Relaxed structures from a DFT study of the hcp Ru(0001) / about 20 Å of melt-quenched TaN / hcp Ru(0001) junction

They can include metastable forms and reference structures, such as a clean host or a free molecule. Learned potentials proposed many of the starting structures, and made any amorphous part.

One of the parted halves (N8Ru60Ta9), relaxed in r2SCAN with the first 24 atoms held:
77
Lattice="9.3681 0 0 -4.6841 8.113 0 0 0 53" pbc="T T F"
Ru 1.892 1.077 43.474
Ru 6.576 1.077 43.474
Ru -0.45 2.429 43.474
Ru 4.234 2.429 43.474
Ru 1.892 3.782 43.474
Ru 6.576 3.782 43.474
Ru -0.45 5.134 43.474
Ru 4.234 5.134 43.474
Ru -2.792 6.486 43.474
Ru 1.892 6.486 43.474
Ru -0.45 7.838 43.474
Ru 4.234 7.838 43.474
Ru 0.331 1.077 45.605
Ru 5.015 1.077 45.605
Ru 2.673 2.429 45.605
Ru 7.357 2.429 45.605
Ru 0.331 3.782 45.605
Ru 5.015 3.782 45.605
Ru -2.011 5.134 45.605
Ru 2.673 5.134 45.605
Ru 0.331 6.486 45.605
Ru 5.015 6.486 45.605
Ru -2.011 7.838 45.605
Ru 2.673 7.838 45.605
N 1.413 5.501 33.678
N 6.579 1.171 34.154
N -0.248 2.596 34.184
N 3.672 6.645 34.223
N -3.302 8.008 34.227
N 5.06 3.935 34.503
Ta 3.099 4.71 34.537
N -1.789 5.312 34.537
Ta 7.066 3.175 34.705
Ta 0.101 4.564 34.713
Ta 1.548 7.322 34.742
Ta 8.62 0.551 34.77
Ta 1.673 1.792 34.79
Ta 4.665 1.854 34.759
Ta 5.576 6.024 34.769
Ta -1.374 7.378 34.886
N 1.794 3.768 35.859
Ru 5.05 3.811 36.825
Ru -1.958 5.158 36.909
Ru 0.334 6.505 37.037
Ru 5.028 0.994 37.051
Ru 2.716 2.416 37.057
Ru 7.388 2.388 37.092
Ru 2.654 5.2 37.075
Ru 4.988 6.525 37.147
Ru 2.685 7.876 37.14
Ru 0.299 1.061 37.168
Ru 0.299 3.761 37.209
Ru -2.052 7.875 37.179
Ru 6.557 3.795 39.127
Ru 4.264 2.44 39.176
Ru -0.471 5.141 39.196
Ru 4.224 5.107 39.156
Ru -2.804 6.46 39.189
Ru 1.881 6.495 39.229
Ru -0.463 7.831 39.239
Ru 1.901 1.126 39.262
Ru 6.563 1.081 39.25
Ru -0.472 2.43 39.267
Ru 1.909 3.794 39.282
Ru 4.228 7.852 39.295
Ru 5 1.083 41.337
Ru 7.339 2.447 41.346
Ru 5.021 3.788 41.338
Ru -2.016 5.123 41.324
Ru 2.685 5.147 41.346
Ru 5.012 6.472 41.338
Ru -2.021 7.835 41.343
Ru 2.66 7.836 41.346
Ru 0.333 1.08 41.365
Ru 2.691 2.438 41.352
Ru 0.326 3.795 41.353
Ru 0.321 6.482 41.351

One of the parted halves (N54Ru60Ta55), relaxed in r2SCAN with the first 24 atoms held:
169
Lattice="9.3681 0 0 -4.6841 8.113 0 0 0 53" pbc="T T F"
Ru 3.123 0 6.5
Ru 7.807 0 6.5
Ru 0.781 1.352 6.5
Ru 5.465 1.352 6.5
Ru -1.561 2.704 6.5
Ru 3.123 2.704 6.5
Ru 0.781 4.057 6.5
Ru 5.465 4.057 6.5
Ru -1.561 5.409 6.5
Ru 3.123 5.409 6.5
Ru -3.903 6.761 6.5
Ru 0.781 6.761 6.5
Ru 0 0 8.631
Ru 4.684 0 8.631
Ru 2.342 1.352 8.631
Ru 7.026 1.352 8.631
Ru 0 2.704 8.631
Ru 4.684 2.704 8.631
Ru -2.342 4.057 8.631
Ru 2.342 4.057 8.631
Ru 0 5.409 8.631
Ru 4.684 5.409 8.631
Ru -2.342 6.761 8.631
Ru 2.342 6.761 8.631
Ru 5.458 4.053 10.746
Ru 3.122 0.009 10.771
Ru 5.472 1.348 10.758
Ru 0.773 1.359 10.765
Ru -1.554 2.705 10.763
Ru 3.108 2.704 10.775
Ru 0.782 4.056 10.762
Ru -1.552 5.413 10.761
Ru 3.104 5.405 10.76
Ru -3.902 6.769 10.768
Ru 0.774 6.756 10.753
Ru 3.118 8.107 10.77
Ru 4.662 5.407 12.832
Ru -0.004 0.019 12.915
Ru 4.681 0.011 12.871
Ru 2.325 1.338 12.911
Ru 7.043 1.361 12.878
Ru 0.016 2.716 12.901
Ru 4.683 2.683 12.855
Ru -2.357 4.083 12.858
Ru 2.324 4.053 12.936
Ru 0.001 5.389 12.902
Ru -2.311 6.756 12.854
Ru 2.302 6.764 12.881
Ru -1.549 2.773 14.93
Ru 5.371 4.072 14.914
Ru 3.208 2.675 14.977
Ru -1.533 5.373 15.037
Ru 3.132 5.465 15.012
Ru 5.489 6.701 14.966
Ru 0.701 6.767 14.965
Ru 3.137 0.086 15.113
Ru 0.707 1.343 15.11
Ru 5.508 1.343 15.069
Ru 3.1 8.051 15.057
Ru 0.788 4.062 15.17
N -3.158 8.038 16.314
Ta 7.673 1.496 17.146
Ta 6.312 4.305 17.208
Ta 3.034 3.923 17.289
N 1.02 4.441 17.339
Ta 4.476 7.036 17.304
Ta 4.578 1.475 17.393
Ta 1.651 6.58 17.361
N 2.499 2.1 18.048
N -1.43 3.455 18.051
N -0.424 7.642 18.088
N 4.883 3.369 18.25
Ta -0.667 5.489 18.19
Ta 2.206 0.125 18.264
N 3.445 5.661 18.34
N -2.948 6.057 18.333
N -0.042 0.665 18.385
Ta 0.501 2.718 18.518
N 6.279 1.26 18.769
N 1.069 6.038 19.338
Ta 7.876 0.778 19.997
Ta 0.525 7.938 19.969
Ta 5.71 2.881 20.102
Ta 2.978 5.848 20.252
N -2.614 8.096 20.291
Ta -2.959 5.991 20.445
N 0.068 2.289 20.471
N 4.672 4.643 20.842
N 4.36 1.709 20.949
Ta 0.012 4.99 20.896
N -2.068 4.309 21.085
N 1.991 4.268 21.113
N 3.929 7.364 21.37
Ta 0.791 0.664 21.737
N 0.609 6.775 21.773
Ta 3.448 3.306 21.89
Ta -1.354 2.665 22.102
Ta -1.156 8.098 22.115
N -2.99 6.912 22.495
Ta 2.131 7.983 22.567
N 2.246 1.568 22.967
N -0.219 4.319 22.973
Ta -2.318 5.105 23.232
N 6.595 3.025 23.402
Ta 4.467 6.799 23.522
N 5.078 0.496 23.589
Ta 1.015 2.975 23.858
N 2.426 6.228 23.931
Ta 0.353 6.269 23.904
N 8.22 0.617 23.962
N 5.216 5.037 24.148
Ta 3.557 1.492 24.728
Ta 3.376 4.423 24.729
Ta 6.493 1.683 24.837
N -1.55 5.987 24.914
N 0.072 2.458 25.603
Ta 0.064 0.338 25.798
N 6.819 3.327 26.033
Ta 6.012 5.602 26.017
Ta -0.627 4.416 26.083
N 2.228 0.763 26.219
N 4.932 1.211 26.317
Ta 2.074 6.483 26.301
Ta -0.76 7.295 26.409
N 7.482 0.265 26.692
Ta 1.811 2.833 26.78
N 2.989 4.595 26.775
Ta 4.742 3.217 27.053
Ta -1.275 2.248 27.417
N -1.751 5.565 27.472
N 5.278 6.994 27.451
N 0.151 3.669 27.959
Ta 5.797 0.518 28.107
Ta 2.009 0.135 28.288
N 3.081 2.615 28.461
N 6.188 2.609 28.54
N 1.962 6.715 28.573
N -0.645 7.775 28.555
Ta 0.129 5.697 28.667
Ta 3.077 4.956 28.846
Ta 6.035 5.222 28.839
Ta 3.744 7.831 28.775
Ta 1.192 2.425 29.551
N 4.428 6.148 29.962
N -2.432 6.848 29.992
Ta 4.341 2.765 30.103
Ta 7.308 2.219 30.25
N 5.922 4.053 30.64
Ta -0.775 7.977 30.733
N 8.156 0.332 30.776
N -0.446 3.344 30.821
N 0.139 6.036 30.76
Ta 1.576 4.548 31.146
Ta -3.808 7.884 31.073
Ta -1.839 5.15 31.211
Ta 4.435 5.216 31.853
Ta 2.464 2.116 32.269
N 2.476 0.176 32.398
N 2.52 5.889 32.392
N 4.164 3.208 32.488
N 5.509 0.142 32.608
Ta 5.864 2.034 32.586
Ta 3.047 7.91 32.59
Ta -0.464 3.076 32.811
Ta 0.456 6.267 32.761
N 4.838 7.057 33
Ta -2.552 6.513 33.297
N -1.031 5.013 33.399
N 7.704 1.672 33.532

One of the parted halves (N9Ru60Ta8), relaxed in r2SCAN with the first 24 atoms held:
77
Lattice="9.3681 0 0 -4.6841 8.113 0 0 0 53" pbc="T T F"
Ru 4.422 0.17 44.226
Ru 9.106 0.17 44.226
Ru 2.08 1.522 44.226
Ru 6.764 1.522 44.226
Ru -0.262 2.874 44.226
Ru 4.422 2.874 44.226
Ru 2.08 4.226 44.226
Ru 6.764 4.226 44.226
Ru -0.262 5.578 44.226
Ru 4.422 5.578 44.226
Ru -2.604 6.93 44.226
Ru 2.08 6.93 44.226
Ru 1.299 0.17 46.357
Ru 5.983 0.17 46.357
Ru 3.641 1.522 46.357
Ru 8.325 1.522 46.357
Ru 1.299 2.874 46.357
Ru 5.983 2.874 46.357
Ru -1.043 4.226 46.357
Ru 3.641 4.226 46.357
Ru 1.299 5.578 46.357
Ru 5.983 5.578 46.357
Ru -1.043 6.93 46.357
Ru 3.641 6.93 46.357
N 4.603 4.603 34.572
N 3.043 7.669 34.604
N 2.56 1.86 34.662
N -0.275 7.105 34.713
N -0.99 3.24 34.928
Ta 6.434 4.038 35.324
Ta 4.488 6.461 35.428
Ta 7.527 1.365 35.54
N 5.666 2.111 35.456
Ta 3.9 2.987 35.514
N -2.665 6.088 35.516
Ta -1.855 8.04 35.529
Ta 0.802 2.242 35.551
Ta -0.678 5.283 35.642
Ta 1.478 7.008 35.619
N 0.713 0.27 35.699
N 2.846 5.662 36.471
Ru 5.91 2.791 37.604
Ru 6.066 5.621 37.639
Ru 1.218 0.195 37.812
Ru 3.594 4.286 37.804
Ru 1.215 5.512 37.793
Ru 5.995 0.192 37.854
Ru 3.612 1.433 37.865
Ru 8.336 1.529 37.94
Ru 1.329 2.904 37.871
Ru -1.041 4.185 37.896
Ru 3.643 6.92 37.911
Ru -1.025 6.973 37.921
Ru 2.083 1.515 39.936
Ru 6.722 4.217 39.889
Ru 4.466 5.576 39.944
Ru -2.616 6.919 39.938
Ru 4.442 0.184 39.978
Ru 9.104 0.165 40.021
Ru 6.767 1.544 39.99
Ru -0.242 2.88 40.029
Ru 4.428 2.872 39.958
Ru 2.107 4.24 40.016
Ru -0.273 5.547 39.977
Ru 2.055 6.937 40.001
Ru 1.307 0.162 42.091
Ru 5.986 0.174 42.103
Ru 3.642 1.528 42.098
Ru 8.323 1.518 42.113
Ru 1.312 2.873 42.103
Ru 5.978 2.883 42.086
Ru -1.059 4.227 42.106
Ru 3.657 4.222 42.102
Ru 1.295 5.578 42.091
Ru 6 5.572 42.091
Ru -1.048 6.932 42.098
Ru 3.645 6.923 42.098

One of the parted halves (NRu60), relaxed in r2SCAN with the first 24 atoms held:
61
Lattice="9.3681 0 0 -4.6841 8.113 0 0 0 53" pbc="T T F"
Ru 3.123 0 6.5
Ru 7.807 0 6.5
Ru 0.781 1.352 6.5
Ru 5.465 1.352 6.5
Ru -1.561 2.704 6.5
Ru 3.123 2.704 6.5
Ru 0.781 4.057 6.5
Ru 5.465 4.057 6.5
Ru -1.561 5.409 6.5
Ru 3.123 5.409 6.5
Ru -3.903 6.761 6.5
Ru 0.781 6.761 6.5
Ru 0 0 8.631
Ru 4.684 0 8.631
Ru 2.342 1.352 8.631
Ru 7.026 1.352 8.631
Ru 0 2.704 8.631
Ru 4.684 2.704 8.631
Ru -2.342 4.057 8.631
Ru 2.342 4.057 8.631
Ru 0 5.409 8.631
Ru 4.684 5.409 8.631
Ru -2.342 6.761 8.631
Ru 2.342 6.761 8.631
Ru 5.462 1.353 10.748
Ru 0.776 4.058 10.748
Ru 5.46 6.76 10.748
Ru 7.808 0.001 10.763
Ru 0.775 1.353 10.76
Ru -1.56 2.705 10.763
Ru 3.119 2.707 10.759
Ru 5.458 4.052 10.765
Ru -1.569 5.414 10.764
Ru 3.115 5.405 10.764
Ru 0.774 6.767 10.765
Ru -1.565 8.112 10.76
Ru 0.002 0.006 12.922
Ru 4.675 0.003 12.922
Ru 2.339 1.354 12.854
Ru 7.032 1.354 12.905
Ru 0.002 2.701 12.922
Ru 4.676 2.705 12.922
Ru -2.344 4.058 12.908
Ru 2.342 4.053 12.922
Ru -0.005 5.415 12.907
Ru 4.679 5.406 12.907
Ru -2.342 6.767 12.922
Ru 2.34 6.763 12.908
Ru 5.542 1.354 14.949
Ru 7.813 0.016 14.967
Ru 0.686 1.354 15.025
Ru -1.555 2.692 14.967
Ru 3.164 2.781 15.025
Ru 0.737 4.126 14.95
Ru 5.442 4.056 14.966
Ru -1.558 5.427 14.968
Ru 3.125 5.394 14.968
Ru 5.42 6.695 14.95
Ru 0.758 6.766 14.966
Ru -1.52 8.04 15.025
N 2.337 1.354 15.992

One of the parted halves (N62Ru60Ta63), relaxed in r2SCAN with the first 24 atoms held:
185
Lattice="9.3681 0 0 -4.6841 8.113 0 0 0 53" pbc="T T F"
Ru 3.715 0.065 44.269
Ru 8.399 0.065 44.269
Ru 1.373 1.417 44.269
Ru 6.057 1.417 44.269
Ru -0.969 2.769 44.269
Ru 3.715 2.769 44.269
Ru 1.373 4.121 44.269
Ru 6.057 4.121 44.269
Ru -0.969 5.473 44.269
Ru 3.715 5.473 44.269
Ru -3.311 6.825 44.269
Ru 1.373 6.825 44.269
Ru 0.593 0.065 46.4
Ru 5.277 0.065 46.4
Ru 2.935 1.417 46.4
Ru 7.619 1.417 46.4
Ru 0.593 2.769 46.4
Ru 5.277 2.769 46.4
Ru -1.749 4.121 46.4
Ru 2.935 4.121 46.4
Ru 0.593 5.473 46.4
Ru 5.277 5.473 46.4
Ru -1.749 6.825 46.4
Ru 2.935 6.825 46.4
N 5 1.679 17.008
N 5.498 5.12 17.112
N 1.586 3.06 17.248
Ta 0.06 4.258 17.246
Ta 6.897 1.131 17.485
N -1.285 2.838 17.455
N -0.012 6.267 17.514
Ta 4.067 0.011 17.617
Ta 4.537 3.66 17.703
N 3.853 7.785 17.712
Ta 0.482 1.382 17.79
N -2.625 8.1 17.789
Ta 2.134 6.293 17.904
Ta 5.417 6.593 18.436
N 3.222 4.736 18.762
N 6.915 1.335 19.391
N 5.55 3.404 19.354
Ta -1.743 3.487 19.517
N 4.203 0.17 19.582
N 0.195 1.97 19.642
Ta 1.532 3.728 19.616
N -2.274 5.553 19.612
Ta 2.236 0.9 19.816
Ta -0.299 6.127 19.78
Ta 2.818 7.595 19.904
N 3.272 2.54 20.42
N 4.537 6.579 20.433
Ta 5.285 1.745 20.596
Ta 4.245 4.423 20.668
N -0.149 4.242 20.794
N 7.017 2.643 21.545
Ta -2.854 6.659 21.492
Ta -0.327 2.069 21.567
N 1.815 7.193 21.584
N 2.532 4.606 21.71
N 1.653 0.697 21.762
N -0.908 6.669 21.815
Ta 0.77 5.519 22.313
N 5.401 5.07 22.368
Ta 2.678 2.538 22.486
N 4.771 1.281 22.594
Ta 3.598 6.38 22.613
N 8.481 0.341 22.65
N 0.7 2.944 23.118
Ta 5.643 3.213 23.134
Ta 6.505 0.43 23.348
Ta 0.922 0.414 23.678
Ta -0.837 7.663 23.687
N -0.21 5.668 24.143
N 7.207 2.166 24.172
Ta -0.771 3.657 24.254
N 2.68 1.28 24.367
Ta 5.919 5.824 24.352
N 3.855 6.183 24.642
Ta 1.82 5.785 25.038
N 5.132 3.809 25.086
Ta 3.392 2.842 25.543
N 0.236 0.658 25.653
Ta 7.97 1.742 26.078
Ta -0.995 5.926 26.069
Ta 2.243 0.152 26.24
Ta 0.954 8.062 26.225
N -1.344 3.872 26.34
N 2.572 4.47 26.425
Ta 4.181 7.114 26.444
N -3.205 6.167 26.531
Ta 5.978 3.843 26.842
Ta 0.663 3.604 27.038
N 6.18 1.801 27.215
N 2.232 1.994 27.221
N -0.769 7.619 27.458
Ta 4.179 1.58 27.998
N -0.401 2.068 28.054
Ta 2.861 5.281 28.269
N 4.879 4.501 28.406
Ta 7.463 0.781 28.638
Ta -3.364 6.376 28.696
N 3.923 7.069 28.664
Ta 0.093 6.31 28.783
N 1.097 4.427 28.937
N -1.67 5.142 28.938
Ta 1.19 1.266 29.24
N 3.014 2.298 29.718
N 5.374 1.476 29.842
Ta -0.732 3.433 29.787
Ta 4.84 3.548 30.156
N -2.68 7.658 30.174
N -0.555 1.167 30.452
N -0.112 6.929 30.633
Ta 3.482 7.034 30.768
Ta 3.608 0.668 30.928
Ta 2.046 3.76 30.899
N 6.757 3.71 31.034
Ta 6.862 1.636 31.144
Ta -1.814 5.736 31.081
N -0.026 4.249 31.598
N 2.281 5.671 31.589
N 4.051 3.803 32.06
N 2.052 8.024 32.256
N 4.623 6.919 32.449
Ta 0.662 6.459 32.489
Ta 6.018 3.793 33.068
Ta -2.874 7.505 33.051
N -2.105 5.535 33.185
Ta 2.896 2.201 33.291
N 7.534 2.284 33.338
Ta 0.186 3.298 33.399
Ta 3.231 5.162 33.402
Ta 8.35 0.296 33.529
N 0.864 1.341 33.463
Ta 5.522 1.007 33.65
N 1.151 5.249 34.096
N 5.022 4.977 34.517
N -2.898 7.395 35.085
Ta -2.309 5.442 35.436
Ta 1.486 6.912 35.492
Ta 3.679 0.15 35.646
N 2.784 2.085 35.588
Ta 7.357 2.317 35.615
N -0.103 3.063 35.557
Ta 4.512 3.282 35.616
Ta 0.893 1.149 35.69
Ta 1.765 3.955 35.669
Ta 4.412 6.589 35.737
N -0.522 6.216 36.02
Ru 0.608 5.517 37.7
Ru 2.899 1.496 37.792
Ru 0.485 2.807 37.804
Ru 5.314 0.107 37.873
Ru 5.371 2.76 37.934
Ru -1.828 4.125 37.889
Ru 3.017 4.18 37.938
Ru 5.331 5.477 37.876
Ru -1.709 6.775 37.898
Ru 2.933 6.861 37.909
Ru 7.611 1.351 37.95
Ru -4.147 8.109 37.975
Ru 3.716 0.089 39.971
Ru 1.373 1.434 39.972
Ru -0.962 2.768 40.02
Ru 3.72 2.774 39.996
Ru 1.377 4.121 39.964
Ru 6.074 4.112 40.037
Ru -0.952 5.457 40.005
Ru -3.276 6.821 40.02
Ru 1.351 6.809 40.005
Ru 8.412 0.053 40.081
Ru 6.061 1.401 40.062
Ru 3.712 5.48 40.055
Ru 5.267 0.058 42.144
Ru 2.933 1.417 42.131
Ru 7.625 1.419 42.149
Ru 0.601 2.77 42.139
Ru 5.275 2.766 42.147
Ru -1.738 4.12 42.143
Ru 2.929 4.115 42.147
Ru 0.595 5.465 42.131
Ru 5.279 5.47 42.135
Ru -1.734 6.828 42.137
Ru 2.922 6.818 42.141
Ru 0.614 0.07 42.152
